Relaxed structures: Fm-3m Al(110) on P-3m1 HfTe2(0001)

10 cells of Al(110) on 8 of HfTe2(0001), with [001] along [11-20]; the film is strained by −0.3% and −2.4% in the plane and +1.4% along its normal. The learned potential PET-MAD placed the film on the substrate, for up to three pairs of terminations. DFT then relaxed up to 6 Å on each side of the interface, with the rest of the substrate held and the rest of the film rigid, and the same atoms of each slab alone.

The interface (Al90Hf16Te32), relaxed in r2SCAN+rVV10:
138
Lattice="7.9281 0 0 0 13.7319 0 0 0 38.4" pbc="T T F"
Te 1.979 1.141 7.065
Te 5.943 1.141 7.065
Te 3.961 4.574 7.065
Te 7.925 4.574 7.065
Te 1.979 8.008 7.065
Te 5.943 8.008 7.065
Te 3.961 11.44 7.065
Te 7.925 11.44 7.065
Hf 1.978 3.424 8.82
Hf 5.942 3.424 8.82
Hf 3.96 6.857 8.82
Hf 7.924 6.857 8.82
Hf 1.978 10.29 8.82
Hf 5.942 10.29 8.82
Hf 3.96 13.723 8.82
Hf 7.924 13.723 8.82
Te 3.96 2.288 10.567
Te 7.924 2.288 10.567
Te 1.978 5.721 10.567
Te 5.942 5.721 10.567
Te 3.96 9.154 10.567
Te 7.924 9.154 10.567
Te 1.978 12.587 10.567
Te 5.942 12.587 10.567
Te 3.961 4.587 13.734
Te 7.925 4.587 13.734
Te 1.979 1.135 13.772
Te 5.943 1.135 13.772
Te 1.979 8.017 13.793
Te 5.943 8.017 13.794
Te 3.961 11.406 13.791
Te 7.925 11.406 13.791
Hf 1.979 3.471 15.458
Hf 5.943 3.471 15.458
Hf 3.961 6.847 15.494
Hf 7.925 6.847 15.494
Hf 1.979 10.305 15.546
Hf 5.944 10.305 15.546
Hf 3.961 13.701 15.486
Hf 7.925 13.701 15.486
Te 3.961 2.309 17.209
Te 7.925 2.309 17.209
Te 1.98 5.705 17.285
Te 5.944 5.705 17.285
Te 3.961 9.137 17.306
Te 7.925 9.137 17.306
Te 1.979 12.617 17.297
Te 5.943 12.617 17.297
Al 3.953 2.446 20.019
Al 7.917 2.446 20.019
Al 3.952 5.232 20.088
Al 7.917 5.232 20.088
Al 3.954 7.964 20.126
Al 7.918 7.964 20.126
Al 3.953 13.399 20.129
Al 7.917 13.399 20.129
Al 3.953 10.701 20.19
Al 7.917 10.701 20.19
Al 1.971 1.086 21.381
Al 5.935 1.086 21.381
Al 1.971 3.819 21.378
Al 5.935 3.819 21.378
Al 1.971 9.317 21.444
Al 5.935 9.317 21.444
Al 1.971 6.577 21.463
Al 5.935 6.577 21.463
Al 1.971 12.068 21.518
Al 5.935 12.068 21.518
Al 3.953 2.455 22.911
Al 7.917 2.455 22.911
Al 3.953 5.185 22.935
Al 7.917 5.185 22.935
Al 3.953 7.937 22.965
Al 7.917 7.937 22.965
Al 3.953 10.687 22.989
Al 7.917 10.687 22.989
Al 3.953 13.459 22.958
Al 7.917 13.459 22.958
Al 1.971 1.089 24.381
Al 5.935 1.089 24.381
Al 1.971 3.821 24.374
Al 5.935 3.821 24.374
Al 1.971 6.555 24.386
Al 5.935 6.555 24.386
Al 1.971 9.31 24.404
Al 5.935 9.31 24.404
Al 1.971 12.073 24.395
Al 5.935 12.073 24.396
Al 3.953 2.45 25.89
Al 7.917 2.45 25.89
Al 3.953 5.196 25.89
Al 7.917 5.196 25.89
Al 3.953 7.943 25.89
Al 7.917 7.943 25.89
Al 3.953 10.689 25.89
Al 7.917 10.689 25.89
Al 3.953 13.435 25.89
Al 7.917 13.435 25.89
Al 1.97 1.074 27.343
Al 5.934 1.074 27.343
Al 1.97 3.82 27.343
Al 5.934 3.82 27.343
Al 1.97 6.566 27.343
Al 5.934 6.566 27.343
Al 1.97 9.313 27.343
Al 5.934 9.313 27.343
Al 1.97 12.059 27.343
Al 5.934 12.059 27.343
Al 3.954 2.444 28.733
Al 7.918 2.444 28.733
Al 3.954 5.191 28.733
Al 7.918 5.191 28.733
Al 3.954 7.937 28.733
Al 7.918 7.937 28.733
Al 3.954 10.683 28.733
Al 7.918 10.683 28.733
Al 3.954 13.43 28.733
Al 7.918 13.43 28.733
Al 1.972 1.065 30.21
Al 5.936 1.065 30.21
Al 1.972 3.812 30.21
Al 5.936 3.812 30.21
Al 1.972 6.558 30.21
Al 5.936 6.558 30.21
Al 1.972 9.305 30.21
Al 5.936 9.305 30.21
Al 1.972 12.051 30.21
Al 5.936 12.051 30.21
Al 3.955 2.436 31.56
Al 7.919 2.436 31.56
Al 3.955 5.183 31.56
Al 7.919 5.183 31.56
Al 3.955 7.929 31.56
Al 7.919 7.929 31.56
Al 3.955 10.675 31.56
Al 7.919 10.675 31.56
Al 3.955 13.422 31.56
Al 7.919 13.422 31.56

The strained slab of Fm-3m Al(110) alone (Al90), relaxed in r2SCAN+rVV10:
90
Lattice="7.9281 0 0 0 13.7319 0 0 0 25.6" pbc="T T F"
Al 3.955 2.439 7.096
Al 7.919 2.439 7.096
Al 3.955 5.186 7.096
Al 7.919 5.186 7.096
Al 3.955 7.932 7.096
Al 7.919 7.932 7.096
Al 3.955 10.678 7.096
Al 7.919 10.678 7.096
Al 3.955 13.425 7.096
Al 7.919 13.425 7.096
Al 1.972 1.066 8.412
Al 5.937 1.066 8.412
Al 1.972 3.813 8.412
Al 5.937 3.813 8.412
Al 1.972 6.559 8.412
Al 5.937 6.559 8.412
Al 1.972 9.306 8.412
Al 5.937 9.306 8.412
Al 1.972 12.052 8.412
Al 5.937 12.052 8.412
Al 3.954 2.441 9.899
Al 7.919 2.441 9.899
Al 3.954 5.188 9.899
Al 7.919 5.188 9.899
Al 3.954 7.934 9.899
Al 7.919 7.934 9.899
Al 3.954 10.68 9.899
Al 7.919 10.68 9.899
Al 3.954 13.427 9.899
Al 7.919 13.427 9.899
Al 1.972 1.069 11.315
Al 5.936 1.069 11.315
Al 1.972 3.816 11.315
Al 5.936 3.816 11.315
Al 1.972 6.562 11.315
Al 5.936 6.562 11.315
Al 1.972 9.309 11.315
Al 5.936 9.309 11.315
Al 1.972 12.055 11.315
Al 5.936 12.055 11.315
Al 3.954 2.445 12.794
Al 7.918 2.445 12.794
Al 3.954 5.192 12.794
Al 7.918 5.192 12.794
Al 3.954 7.938 12.794
Al 7.918 7.938 12.794
Al 3.954 10.684 12.794
Al 7.918 10.684 12.794
Al 3.954 13.431 12.794
Al 7.918 13.431 12.794
Al 1.971 1.069 14.248
Al 5.935 1.069 14.248
Al 1.971 3.815 14.248
Al 5.935 3.815 14.248
Al 1.971 6.562 14.248
Al 5.935 6.562 14.248
Al 1.971 9.308 14.248
Al 5.935 9.308 14.248
Al 1.971 12.054 14.248
Al 5.935 12.054 14.248
Al 3.955 2.439 15.637
Al 7.919 2.439 15.637
Al 3.955 5.186 15.637
Al 7.919 5.186 15.637
Al 3.955 7.932 15.637
Al 7.919 7.932 15.637
Al 3.955 10.679 15.637
Al 7.919 10.679 15.637
Al 3.955 13.425 15.637
Al 7.919 13.425 15.637
Al 1.974 1.061 17.114
Al 5.938 1.061 17.114
Al 1.974 3.807 17.114
Al 5.938 3.807 17.114
Al 1.974 6.553 17.114
Al 5.938 6.553 17.114
Al 1.974 9.3 17.114
Al 5.938 9.3 17.114
Al 1.974 12.046 17.114
Al 5.938 12.046 17.114
Al 3.957 2.431 18.465
Al 7.921 2.431 18.465
Al 3.957 5.178 18.465
Al 7.921 5.178 18.465
Al 3.957 7.924 18.465
Al 7.921 7.924 18.465
Al 3.957 10.671 18.465
Al 7.921 10.671 18.465
Al 3.957 13.417 18.465
Al 7.921 13.417 18.465
